Relaxed structures from a DFT study of these cases:
- a top Zr atom (originally bonded to already come out onto the surface, 6.4 Å from its site, and has 6 F) on fluorinated monoclinic ZrO2(-111), with 18.0 F per nm²
- a top Zr atom (originally bonded to already come out onto the surface, 6.4 Å from its site, and has 6 F) carrying 3 CH3 (the surface has 3 F fewer) on fluorinated monoclinic ZrO2(-111), with 18.0 F per nm²
- a top Zr atom (originally bonded to already come out onto the surface, 6.4 Å from its site, and has 6 F) carrying 4 CH3 (the surface has 4 F fewer) on fluorinated monoclinic ZrO2(-111), with 18.0 F per nm²

They can include metastable forms and reference structures, such as a clean host or a free molecule. Learned potentials proposed many of the starting structures, and made any amorphous part.

A slab (C4F44H12O48Zr36), relaxed in r2SCAN+rVV10 with the first 48 atoms held:
144
Lattice="11.9703 0 0 -4.9808 11.1149 0 0 0 30" pbc="T T F"
F 9.416 1.998 6.005
F 3.769 5.708 6.004
F -1.879 9.416 6
F 6.556 1.361 6.582
F 0.907 5.067 6.582
F 7.224 8.771 6.582
F 2.499 2.951 6.812
F 8.819 6.657 6.812
F 3.168 10.36 6.813
F -0.054 2.424 6.918
F 6.268 6.127 6.92
F 0.618 9.832 6.919
F 1.662 0.015 7.116
F 7.983 3.722 7.116
F 2.332 7.427 7.116
F 10.669 0.321 7.457
F 5.018 4.027 7.457
F -0.633 7.733 7.457
Zr 9.733 2.516 7.792
Zr 4.082 6.221 7.793
Zr -1.568 9.925 7.79
O 4.276 0.652 7.855
O -1.375 4.358 7.854
O 4.945 8.062 7.856
Zr 6.382 0.217 8.083
Zr 0.73 3.923 8.081
Zr 7.05 7.628 8.082
Zr 3.832 2.529 8.253
Zr -1.818 6.235 8.253
Zr 4.502 9.94 8.254
F 8.421 0.907 8.529
F 2.77 4.612 8.528
F -2.88 8.319 8.529
Zr 0.496 0.382 8.725
Zr 6.815 4.087 8.724
Zr 1.165 7.793 8.724
F 1.828 2.098 8.913
F 8.149 5.802 8.914
F 2.499 9.507 8.915
O 5.924 2.207 8.965
O 0.273 5.912 8.964
O 6.593 9.617 8.966
O -0.662 2.122 9.224
O 5.658 5.827 9.225
O 0.008 9.533 9.225
O 8.57 3.279 9.473
O 2.92 6.984 9.473
O -2.73 10.69 9.473
O 3.825 2.95 10.22
O -1.794 6.62 10.195
O 4.515 10.379 10.192
O 6.618 0.235 10.515
O 0.985 3.907 10.545
O 7.339 7.661 10.509
O 0.244 0.292 10.811
O 6.544 4.005 10.838
O 0.895 7.709 10.84
Zr -0.06 5.687 11.139
Zr 5.503 2.053 11.165
Zr 6.193 9.448 11.157
Zr 6.038 6.074 11.313
O 4.928 7.868 11.282
Zr 0.406 9.771 11.342
O 4.228 0.474 11.404
Zr -0.314 2.294 11.358
O 9.654 1.743 11.503
Zr 8.593 3.554 11.543
O -1.365 4.114 11.515
O 4.079 5.441 11.527
Zr 2.96 7.236 11.536
Zr -2.699 10.978 11.527
O -1.578 9.171 11.584
Zr 8.423 0.15 11.733
Zr -2.857 7.569 11.689
Zr 2.8 3.878 11.831
O 8.124 5.637 12.011
O 2.481 9.328 12.05
O 1.776 1.937 12.114
O 7.258 1.96 12.34
O 1.697 5.667 12.335
O -3.982 9.412 12.355
O -1.153 6.641 12.629
O 5.183 10.358 12.682
O 4.519 3.008 12.774
O -0.436 1.587 13.392
O 6.048 6.302 13.379
O 0.534 10.133 13.396
O 3.362 7.491 13.594
O 8.574 3.725 13.675
O -3.208 7.372 13.844
O -2.435 11.06 13.818
O 8.126 0.123 13.909
F 0.845 7.614 13.944
O 2.324 3.703 14.001
Zr 7.78 5.538 14.135
Zr 1.36 1.818 14.245
Zr 2.291 9.229 14.177
F 0.026 5.083 14.282
Zr 7.665 2.075 14.521
F 6.43 8.742 14.484
Zr -3.473 9.296 14.542
Zr 10.297 0.173 14.603
F 5.536 1.454 14.574
Zr -1.14 6.912 14.596
F 6.381 3.879 14.712
Zr 4.293 3.452 14.869
Zr 1.915 5.788 14.857
O -1.446 8.902 14.883
O 4.009 5.42 15.005
Zr 4.947 7.252 15.033
Zr -0.626 10.814 14.999
F 4.183 9.373 15.128
F -4.543 11.063 15.08
O 9.49 1.807 15.329
F 3.221 1.678 15.408
F -2.461 5.606 15.426
F 6.786 6.299 15.75
F 0.498 2.443 15.839
F 2.558 7.589 15.806
F 1.223 10.001 15.777
F 0.208 6.67 16.084
F 7.203 1.638 16.404
F 1.949 4.738 16.435
F -3.711 8.863 16.382
F 4.821 3.224 16.68
H 6.117 9.857 16.828
F -1.099 10.73 16.833
H 7.715 4.27 16.937
F 4.961 7.563 16.901
C 5.56 10.796 16.87
H 11.219 0.34 17.443
H 4.687 10.531 17.488
Zr 9.324 1.836 17.556
C 8.514 3.913 17.594
H 9.267 4.696 17.693
H -0.236 3.068 18.287
H 2.591 10.933 18.546
H 8.021 3.819 18.578
C -0.98 2.5 18.858
C 8.073 0.69 18.975
H 7.29 1.366 19.338
H -0.457 1.692 19.381
H -1.388 3.17 19.624
H 8.669 0.363 19.835

A slab (C4F44H12O48Zr36), relaxed in r2SCAN+rVV10 with the first 48 atoms held:
144
Lattice="11.9703 0 0 -4.9808 11.1149 0 0 0 30" pbc="T T F"
F 9.416 1.998 6.005
F 3.769 5.708 6.004
F -1.879 9.416 6
F 6.556 1.361 6.582
F 0.907 5.067 6.582
F 7.224 8.771 6.582
F 2.499 2.951 6.812
F 8.819 6.657 6.812
F 3.168 10.36 6.813
F -0.054 2.424 6.918
F 6.268 6.127 6.92
F 0.618 9.832 6.919
F 1.662 0.015 7.116
F 7.983 3.722 7.116
F 2.332 7.427 7.116
F 10.669 0.321 7.457
F 5.018 4.027 7.457
F -0.633 7.733 7.457
Zr 9.733 2.516 7.792
Zr 4.082 6.221 7.793
Zr -1.568 9.925 7.79
O 4.276 0.652 7.855
O -1.375 4.358 7.854
O 4.945 8.062 7.856
Zr 6.382 0.217 8.083
Zr 0.73 3.923 8.081
Zr 7.05 7.628 8.082
Zr 3.832 2.529 8.253
Zr -1.818 6.235 8.253
Zr 4.502 9.94 8.254
F 8.421 0.907 8.529
F 2.77 4.612 8.528
F -2.88 8.319 8.529
Zr 0.496 0.382 8.725
Zr 6.815 4.087 8.724
Zr 1.165 7.793 8.724
F 1.828 2.098 8.913
F 8.149 5.802 8.914
F 2.499 9.507 8.915
O 5.924 2.207 8.965
O 0.273 5.912 8.964
O 6.593 9.617 8.966
O -0.662 2.122 9.224
O 5.658 5.827 9.225
O 0.008 9.533 9.225
O 8.57 3.279 9.473
O 2.92 6.984 9.473
O -2.73 10.69 9.473
O 3.833 2.983 10.203
O -1.803 6.622 10.21
O 4.525 10.394 10.171
O 6.588 0.236 10.475
O 0.988 3.906 10.515
O 7.367 7.656 10.521
O 0.249 0.28 10.803
O 6.534 4.016 10.845
O 0.885 7.712 10.832
Zr 5.524 2.045 11.138
Zr -0.063 5.694 11.135
Zr 6.207 9.42 11.105
O 4.935 7.86 11.197
Zr -0.318 2.291 11.337
Zr 0.385 9.764 11.329
O 4.211 0.468 11.385
Zr 6.055 6.068 11.363
O 9.676 1.738 11.512
O -1.338 4.108 11.525
Zr 2.97 7.256 11.535
Zr -2.707 10.974 11.526
Zr 8.584 3.554 11.584
O 4.11 5.441 11.628
O -1.602 9.171 11.618
Zr 8.374 0.19 11.684
Zr -2.871 7.542 11.737
Zr 2.762 3.887 11.781
O 2.448 9.352 11.992
O 1.77 1.953 12.117
O 8.133 5.619 12.064
O 7.264 1.974 12.284
O 1.705 5.685 12.286
O -4.005 9.415 12.399
O 5.14 10.341 12.602
O 4.413 2.887 12.73
O -1.122 6.663 12.656
O -0.369 1.437 13.36
O 6.162 6.487 13.408
O 0.536 10.155 13.388
O 3.525 7.703 13.54
O 8.722 3.713 13.676
O 8.13 0.111 13.832
O -3.182 7.371 13.908
O -2.468 11.081 13.898
O 2.326 3.716 14.006
F 0.938 7.593 14.004
F 6.279 3.938 14.079
Zr 2.351 9.297 14.141
Zr 1.373 1.81 14.268
F 0.047 5.084 14.312
Zr 7.837 5.454 14.255
Zr 10.373 0.026 14.415
F 6.365 8.919 14.534
Zr -1.087 6.959 14.609
Zr -3.476 9.294 14.585
F 5.657 1.476 14.663
Zr 7.861 2.077 14.732
Zr 4.357 3.451 14.677
O 4.008 5.409 14.915
O -1.433 8.941 14.941
Zr 1.901 5.68 15.024
Zr 4.952 7.257 15.013
Zr -0.585 10.835 14.983
O 9.653 1.556 15.289
F 4.159 9.537 15.322
F -4.607 11.064 15.301
F 3.315 1.764 15.414
F -2.378 5.672 15.498
F 0.569 2.55 15.821
F 6.654 6.132 15.8
F 2.717 7.461 15.801
F 1.198 9.871 15.757
F 7.799 3.921 15.986
F 0.259 6.639 16.141
F -3.736 8.755 16.392
F 5.243 3.438 16.503
F 2.055 4.673 16.605
H 7.604 0.296 16.859
C 7.393 1.372 16.86
F 5.121 7.744 16.851
F -0.925 10.876 16.856
H 6.382 1.439 17.285
H 8.123 1.756 17.583
H 8.148 6.467 17.911
Zr 6.816 3.968 18.026
H 4.657 5.796 18.145
H 9.325 5.153 18.152
C 8.327 5.518 18.423
C 5.089 5.062 18.828
H 4.314 4.325 19.077
H 8.319 5.709 19.503
H 5.373 5.583 19.748
C 7.202 2.739 19.82
H 6.579 1.841 19.886
H 8.248 2.427 19.901
H 6.976 3.374 20.684

A slab (C4F44H12O48Zr36), relaxed in r2SCAN+rVV10 with the first 48 atoms held:
144
Lattice="11.9703 0 0 -4.9808 11.1149 0 0 0 30" pbc="T T F"
F 9.416 1.998 6.005
F 3.769 5.708 6.004
F -1.879 9.416 6
F 6.556 1.361 6.582
F 0.907 5.067 6.582
F 7.224 8.771 6.582
F 2.499 2.951 6.812
F 8.819 6.657 6.812
F 3.168 10.36 6.813
F -0.054 2.424 6.918
F 6.268 6.127 6.92
F 0.618 9.832 6.919
F 1.662 0.015 7.116
F 7.983 3.722 7.116
F 2.332 7.427 7.116
F 10.669 0.321 7.457
F 5.018 4.027 7.457
F -0.633 7.733 7.457
Zr 9.733 2.516 7.792
Zr 4.082 6.221 7.793
Zr -1.568 9.925 7.79
O 4.276 0.652 7.855
O -1.375 4.358 7.854
O 4.945 8.062 7.856
Zr 6.382 0.217 8.083
Zr 0.73 3.923 8.081
Zr 7.05 7.628 8.082
Zr 3.832 2.529 8.253
Zr -1.818 6.235 8.253
Zr 4.502 9.94 8.254
F 8.421 0.907 8.529
F 2.77 4.612 8.528
F -2.88 8.319 8.529
Zr 0.496 0.382 8.725
Zr 6.815 4.087 8.724
Zr 1.165 7.793 8.724
F 1.828 2.098 8.913
F 8.149 5.802 8.914
F 2.499 9.507 8.915
O 5.924 2.207 8.965
O 0.273 5.912 8.964
O 6.593 9.617 8.966
O -0.662 2.122 9.224
O 5.658 5.827 9.225
O 0.008 9.533 9.225
O 8.57 3.279 9.473
O 2.92 6.984 9.473
O -2.73 10.69 9.473
O 3.833 2.975 10.213
O -1.805 6.615 10.208
O 4.532 10.396 10.169
O 6.596 0.252 10.487
O 0.984 3.914 10.522
O 7.361 7.649 10.505
O 0.239 0.28 10.813
O 6.542 4.014 10.836
O 0.88 7.7 10.839
Zr 5.508 2.043 11.138
Zr -0.062 5.702 11.132
Zr 6.232 9.415 11.109
O 4.931 7.866 11.196
Zr -0.315 2.288 11.344
Zr 6.039 6.077 11.323
O 4.213 0.476 11.382
Zr 0.371 9.776 11.365
O 9.66 1.74 11.525
Zr 8.599 3.564 11.541
O -1.351 4.105 11.522
Zr 2.964 7.249 11.533
O 4.101 5.44 11.591
O -1.592 9.167 11.598
Zr -2.721 10.971 11.574
Zr 8.377 0.161 11.656
Zr -2.862 7.58 11.741
Zr 2.762 3.885 11.798
O 8.124 5.623 12.038
O 2.436 9.339 11.977
O 1.749 1.969 12.105
O 7.27 1.996 12.319
O 1.709 5.67 12.311
O -4.005 9.385 12.383
O 5.132 10.324 12.604
O 4.482 2.936 12.75
O -1.133 6.638 12.653
O -0.406 1.449 13.375
O 6.12 6.452 13.384
O 0.522 10.161 13.426
O 3.509 7.682 13.542
O 8.681 3.726 13.707
O 8.097 0.09 13.788
O -2.52 11.086 13.771
O -3.175 7.385 13.888
O 2.338 3.675 14.002
F 0.939 7.536 14.016
Zr 2.31 9.276 14.125
Zr 7.814 5.555 14.155
Zr 1.378 1.75 14.259
F 0.041 5.018 14.3
Zr 10.339 0.016 14.408
F 6.35 3.895 14.357
Zr 7.805 2.084 14.511
F 6.378 8.866 14.538
Zr -1.102 6.877 14.619
F 5.704 1.454 14.731
Zr 4.344 3.415 14.714
Zr -3.432 9.308 14.76
O 4.022 5.377 14.885
O -1.358 8.829 14.927
Zr 1.907 5.647 14.984
Zr 4.937 7.239 15.021
Zr -0.615 10.772 15.191
O 9.498 1.501 15.296
F 4.145 9.513 15.308
F -4.708 11.017 15.302
F 3.319 1.719 15.379
F -2.467 5.601 15.492
F 6.666 6.014 15.776
F 2.749 7.388 15.818
F 1.224 9.736 15.789
F 0.611 2.458 15.854
F 0.261 6.56 16.139
F -2.456 10.559 16.209
F 7.411 2.746 16.415
F 8.184 8.328 16.362
F 2.078 4.628 16.563
F 4.978 3.383 16.661
F 5.145 7.683 16.863
C 4.892 0.281 17.275
H 5.927 0.626 17.366
H 4.2 1.028 17.668
H 8.141 5.764 17.95
H -0.178 10.494 17.892
H 9.143 4.305 18.154
Zr 6.459 3.526 18.253
C 8.227 4.812 18.48
H 5.064 5.956 18.528
H 4.019 4.617 19.042
C 5.047 5 19.06
H 7.303 1.217 19.621
H 8.322 5.034 19.55
C 6.62 2.039 19.865
H 5.651 1.602 20.125
H 5.325 5.191 20.105
H 7.013 2.548 20.753

A slab (C4F44H12O48Zr36), relaxed in r2SCAN+rVV10 with the first 48 atoms held:
144
Lattice="11.9703 0 0 -4.9808 11.1149 0 0 0 30" pbc="T T F"
F 9.416 1.998 6.005
F 3.769 5.708 6.004
F -1.879 9.416 6
F 6.556 1.361 6.582
F 0.907 5.067 6.582
F 7.224 8.771 6.582
F 2.499 2.951 6.812
F 8.819 6.657 6.812
F 3.168 10.36 6.813
F -0.054 2.424 6.918
F 6.268 6.127 6.92
F 0.618 9.832 6.919
F 1.662 0.015 7.116
F 7.983 3.722 7.116
F 2.332 7.427 7.116
F 10.669 0.321 7.457
F 5.018 4.027 7.457
F -0.633 7.733 7.457
Zr 9.733 2.516 7.792
Zr 4.082 6.221 7.793
Zr -1.568 9.925 7.79
O 4.276 0.652 7.855
O -1.375 4.358 7.854
O 4.945 8.062 7.856
Zr 6.382 0.217 8.083
Zr 0.73 3.923 8.081
Zr 7.05 7.628 8.082
Zr 3.832 2.529 8.253
Zr -1.818 6.235 8.253
Zr 4.502 9.94 8.254
F 8.421 0.907 8.529
F 2.77 4.612 8.528
F -2.88 8.319 8.529
Zr 0.496 0.382 8.725
Zr 6.815 4.087 8.724
Zr 1.165 7.793 8.724
F 1.828 2.098 8.913
F 8.149 5.802 8.914
F 2.499 9.507 8.915
O 5.924 2.207 8.965
O 0.273 5.912 8.964
O 6.593 9.617 8.966
O -0.662 2.122 9.224
O 5.658 5.827 9.225
O 0.008 9.533 9.225
O 8.57 3.279 9.473
O 2.92 6.984 9.473
O -2.73 10.69 9.473
O 3.833 2.983 10.203
O -1.803 6.621 10.211
O 4.525 10.395 10.171
O 6.588 0.236 10.475
O 0.988 3.906 10.514
O 7.367 7.656 10.521
O 0.249 0.28 10.803
O 6.534 4.016 10.845
O 0.885 7.712 10.832
Zr 5.525 2.045 11.138
Zr -0.063 5.694 11.134
Zr 6.207 9.42 11.105
O 4.935 7.86 11.196
Zr -0.318 2.291 11.338
Zr 0.385 9.764 11.329
O 4.211 0.468 11.385
Zr 6.054 6.068 11.363
O 9.677 1.738 11.512
O -1.338 4.108 11.525
Zr 2.969 7.256 11.536
Zr -2.707 10.974 11.526
Zr 8.584 3.554 11.583
O 4.11 5.441 11.628
O -1.602 9.171 11.617
Zr 8.375 0.19 11.685
Zr -2.871 7.542 11.737
Zr 2.762 3.887 11.78
O 2.447 9.351 11.992
O 1.77 1.953 12.117
O 8.133 5.619 12.064
O 7.264 1.974 12.284
O 1.705 5.684 12.286
O -4.005 9.415 12.4
O 5.14 10.34 12.602
O 4.412 2.887 12.73
O -1.122 6.662 12.656
O -0.369 1.436 13.359
O 6.161 6.487 13.409
O 0.536 10.154 13.388
O 3.525 7.703 13.541
O 8.723 3.714 13.676
O 8.13 0.111 13.832
O -3.182 7.371 13.908
O -2.469 11.081 13.898
O 2.325 3.716 14.006
F 0.938 7.591 14.005
F 6.279 3.937 14.08
Zr 2.35 9.297 14.142
Zr 1.373 1.81 14.268
F 0.047 5.084 14.313
Zr 7.837 5.453 14.255
Zr 10.373 0.025 14.416
F 6.364 8.919 14.533
Zr -1.088 6.959 14.61
Zr -3.476 9.294 14.585
F 5.656 1.475 14.662
Zr 7.861 2.076 14.731
Zr 4.357 3.45 14.676
O 4.008 5.408 14.915
O -1.434 8.94 14.941
Zr 1.901 5.679 15.025
Zr 4.952 7.256 15.014
Zr -0.586 10.835 14.983
O 9.654 1.556 15.288
F 4.159 9.537 15.322
F -4.608 11.064 15.302
F 3.315 1.764 15.414
F -2.379 5.672 15.499
F 0.568 2.549 15.821
F 6.653 6.129 15.8
F 2.719 7.459 15.803
F 1.197 9.869 15.758
F 7.799 3.918 15.988
F 0.259 6.639 16.141
F -3.737 8.754 16.392
F 5.243 3.437 16.502
F 2.055 4.673 16.606
H 7.605 0.292 16.857
C 7.394 1.368 16.857
F 5.125 7.746 16.85
F -0.928 10.874 16.856
H 6.383 1.437 17.279
H 8.124 1.753 17.58
H 8.139 6.48 17.916
Zr 6.814 3.975 18.025
H 4.653 5.799 18.137
H 9.319 5.17 18.158
C 8.318 5.53 18.426
C 5.084 5.066 18.822
H 4.308 4.329 19.07
H 8.307 5.719 19.507
H 5.366 5.588 19.742
C 7.197 2.742 19.815
H 6.589 1.835 19.874
H 8.248 2.447 19.908
H 6.953 3.373 20.678

A slab (C4F44H12O48Zr36), relaxed in r2SCAN+rVV10 with the first 48 atoms held:
144
Lattice="11.9703 0 0 -4.9808 11.1149 0 0 0 30" pbc="T T F"
F 9.416 1.998 6.005
F 3.769 5.708 6.004
F -1.879 9.416 6
F 6.556 1.361 6.582
F 0.907 5.067 6.582
F 7.224 8.771 6.582
F 2.499 2.951 6.812
F 8.819 6.657 6.812
F 3.168 10.36 6.813
F -0.054 2.424 6.918
F 6.268 6.127 6.92
F 0.618 9.832 6.919
F 1.662 0.015 7.116
F 7.983 3.722 7.116
F 2.332 7.427 7.116
F 10.669 0.321 7.457
F 5.018 4.027 7.457
F -0.633 7.733 7.457
Zr 9.733 2.516 7.792
Zr 4.082 6.221 7.793
Zr -1.568 9.925 7.79
O 4.276 0.652 7.855
O -1.375 4.358 7.854
O 4.945 8.062 7.856
Zr 6.382 0.217 8.083
Zr 0.73 3.923 8.081
Zr 7.05 7.628 8.082
Zr 3.832 2.529 8.253
Zr -1.818 6.235 8.253
Zr 4.502 9.94 8.254
F 8.421 0.907 8.529
F 2.77 4.612 8.528
F -2.88 8.319 8.529
Zr 0.496 0.382 8.725
Zr 6.815 4.087 8.724
Zr 1.165 7.793 8.724
F 1.828 2.098 8.913
F 8.149 5.802 8.914
F 2.499 9.507 8.915
O 5.924 2.207 8.965
O 0.273 5.912 8.964
O 6.593 9.617 8.966
O -0.662 2.122 9.224
O 5.658 5.827 9.225
O 0.008 9.533 9.225
O 8.57 3.279 9.473
O 2.92 6.984 9.473
O -2.73 10.69 9.473
O 3.849 2.958 10.195
O -1.815 6.658 10.201
O 4.522 10.39 10.204
O 6.683 0.224 10.54
O 0.981 3.931 10.491
O 7.331 7.631 10.56
O 0.22 0.302 10.83
O 6.559 4.004 10.815
O 0.896 7.713 10.841
Zr 5.571 2.005 11.102
Zr -0.114 5.735 11.14
Zr 6.219 9.439 11.16
O 4.261 0.474 11.279
Zr -0.259 2.346 11.298
Zr 6.035 6.063 11.338
O 4.914 7.86 11.304
O -1.401 4.144 11.356
Zr 0.396 9.775 11.375
Zr 8.62 3.534 11.485
Zr 2.957 7.235 11.53
O 9.748 1.739 11.632
O 4.07 5.438 11.573
O -1.564 9.161 11.595
Zr -2.688 11.003 11.559
Zr 8.457 0.137 11.799
Zr 2.751 3.856 11.752
Zr -2.852 7.594 11.779
O 1.752 1.931 12.057
O 8.105 5.556 12.108
O 2.487 9.284 12.09
O 7.334 1.996 12.339
O 1.651 5.655 12.298
O -3.958 9.413 12.35
O 4.566 3.005 12.638
O -1.188 6.603 12.691
O 5.141 10.288 12.691
F -0.188 2.714 13.382
O 6.055 6.374 13.409
O 0.504 10.158 13.406
O 2.747 0.133 13.647
F 8.838 3.698 13.71
O 3.276 7.372 13.724
O 2.452 3.73 13.897
O -3.24 7.452 13.906
O 8.086 0.019 13.996
F 0.759 7.584 14.021
O 0.192 0.143 14.227
Zr 7.742 5.54 14.196
Zr 2.164 9.208 14.195
Zr 1.455 1.752 14.362
F 6.303 8.822 14.55
Zr 7.555 2.015 14.643
Zr 4.579 3.358 14.556
F 0.038 5.292 14.647
Zr 2.078 5.693 14.642
Zr -3.535 9.522 14.632
O 5.609 1.483 14.703
O 6.57 3.88 14.663
Zr -1.242 7.038 14.695
Zr 5.267 10.889 14.718
F 9.733 1.716 14.864
O -1.486 9.023 14.912
O 4.129 5.305 15.086
Zr 4.961 7.173 15.1
Zr -0.664 10.956 15.15
F 4.023 9.199 15.307
F 3.307 2.008 15.514
F 9.44 5.585 15.464
F 6.797 6.368 15.812
F 1.103 9.837 15.813
F 0.598 2.351 15.944
F 2.231 7.517 15.95
F -2.829 11.042 15.931
F -3.841 8.667 16.31
F 7.711 1.833 16.526
F -0.275 7.121 16.504
F 5.74 10.647 16.546
C 1.903 4.928 16.758
H 2.126 3.861 16.857
F 4.496 0.193 17.013
F 4.719 7.264 16.986
H 0.892 5.02 17.17
H 2.632 5.429 17.408
H 3.528 9.345 17.928
Zr 1.26 7.669 18.033
H 2.076 10.362 18.149
H -1.047 9.285 18.28
C 2.545 9.409 18.405
C -0.533 8.565 18.922
H -1.234 7.752 19.155
H 2.711 9.4 19.492
H 2.885 6.19 19.74
C 1.807 6.393 19.743
H 1.283 5.435 19.794
H -0.271 9.068 19.858
H 1.58 6.957 20.656

A slab (C4F44H12O48Zr36), relaxed in r2SCAN+rVV10 with the first 48 atoms held:
144
Lattice="11.9703 0 0 -4.9808 11.1149 0 0 0 30" pbc="T T F"
F 9.416 1.998 6.005
F 3.769 5.708 6.004
F -1.879 9.416 6
F 6.556 1.361 6.582
F 0.907 5.067 6.582
F 7.224 8.771 6.582
F 2.499 2.951 6.812
F 8.819 6.657 6.812
F 3.168 10.36 6.813
F -0.054 2.424 6.918
F 6.268 6.127 6.92
F 0.618 9.832 6.919
F 1.662 0.015 7.116
F 7.983 3.722 7.116
F 2.332 7.427 7.116
F 10.669 0.321 7.457
F 5.018 4.027 7.457
F -0.633 7.733 7.457
Zr 9.733 2.516 7.792
Zr 4.082 6.221 7.793
Zr -1.568 9.925 7.79
O 4.276 0.652 7.855
O -1.375 4.358 7.854
O 4.945 8.062 7.856
Zr 6.382 0.217 8.083
Zr 0.73 3.923 8.081
Zr 7.05 7.628 8.082
Zr 3.832 2.529 8.253
Zr -1.818 6.235 8.253
Zr 4.502 9.94 8.254
F 8.421 0.907 8.529
F 2.77 4.612 8.528
F -2.88 8.319 8.529
Zr 0.496 0.382 8.725
Zr 6.815 4.087 8.724
Zr 1.165 7.793 8.724
F 1.828 2.098 8.913
F 8.149 5.802 8.914
F 2.499 9.507 8.915
O 5.924 2.207 8.965
O 0.273 5.912 8.964
O 6.593 9.617 8.966
O -0.662 2.122 9.224
O 5.658 5.827 9.225
O 0.008 9.533 9.225
O 8.57 3.279 9.473
O 2.92 6.984 9.473
O -2.73 10.69 9.473
O 3.836 2.943 10.203
O -1.804 6.66 10.204
O 4.526 10.406 10.2
O 6.669 0.225 10.563
O 1.011 3.936 10.551
O 7.341 7.636 10.554
O 0.236 0.316 10.818
O 6.557 4.01 10.825
O 0.901 7.704 10.847
Zr 5.541 2.036 11.169
Zr -0.101 5.735 11.168
Zr 6.207 9.444 11.151
O 4.248 0.446 11.329
Zr -0.26 2.365 11.278
O -1.405 4.156 11.323
Zr 6.042 6.077 11.347
O 4.915 7.871 11.253
Zr 0.417 9.771 11.359
Zr 8.615 3.541 11.484
Zr 2.971 7.252 11.52
Zr -2.675 10.969 11.517
O 9.759 1.751 11.612
O 4.083 5.441 11.571
O -1.57 9.155 11.601
Zr 8.463 0.149 11.804
Zr 2.851 3.84 11.825
Zr -2.845 7.567 11.779
O 1.763 1.885 12.114
O 8.093 5.575 12.105
O 2.497 9.302 12.068
O 7.354 1.998 12.338
O -3.971 9.425 12.328
O 1.683 5.672 12.382
O 4.52 2.898 12.688
O -1.191 6.6 12.693
O 5.175 10.297 12.701
F -0.201 2.77 13.354
O 6.035 6.455 13.41
O 0.509 10.084 13.403
O 3.298 7.413 13.632
F 8.826 3.728 13.683
O 2.658 0.034 13.8
O -3.278 7.466 13.934
O 8.093 0.02 13.982
O 2.46 3.737 13.969
F 0.763 7.582 14.102
Zr 1.462 1.81 14.234
Zr 7.677 5.542 14.19
Zr 2.205 9.193 14.197
O 0.21 0.218 14.339
Zr -3.518 9.501 14.522
Zr 7.539 2.039 14.619
O 6.537 3.89 14.593
F 0.048 5.243 14.561
Zr 2.059 5.765 14.573
O 5.637 1.435 14.748
F 9.751 1.754 14.731
F 6.346 8.868 14.708
Zr -1.252 7.004 14.755
Zr 5.267 10.925 14.75
Zr 4.545 3.393 14.906
O -1.53 8.998 14.942
O 4.076 5.383 15.09
Zr -0.561 10.917 15.075
Zr 4.903 7.207 15.186
F 4.041 9.237 15.313
F 9.383 5.547 15.43
F 3.183 1.759 15.463
F 6.798 6.419 15.82
F 2.48 7.404 15.842
F 1.205 9.908 15.823
F 0.663 2.571 15.921
F 1.774 4.861 16.4
F -3.751 9.754 16.389
F 7.835 1.913 16.49
F -0.404 6.881 16.485
F 5.503 10.923 16.633
F -0.958 10.907 16.928
C 4.843 3.264 17.103
F 4.882 7.434 17.057
H 9.749 3.531 17.266
H 5.585 3.996 17.442
H 5.113 2.288 17.513
H 3.884 3.559 17.555
Zr 0.526 3.805 17.802
C -1.644 4.016 18.059
H -1.962 5.06 18.141
H 2.087 1.557 18.413
H 0.361 1.162 18.479
C 1.109 1.918 18.751
H 10.073 3.507 18.999
H 1.206 6.206 18.964
C 1.406 5.174 19.279
H 2.486 5.071 19.42
H 1.136 2.002 19.842
H 0.923 5.015 20.252
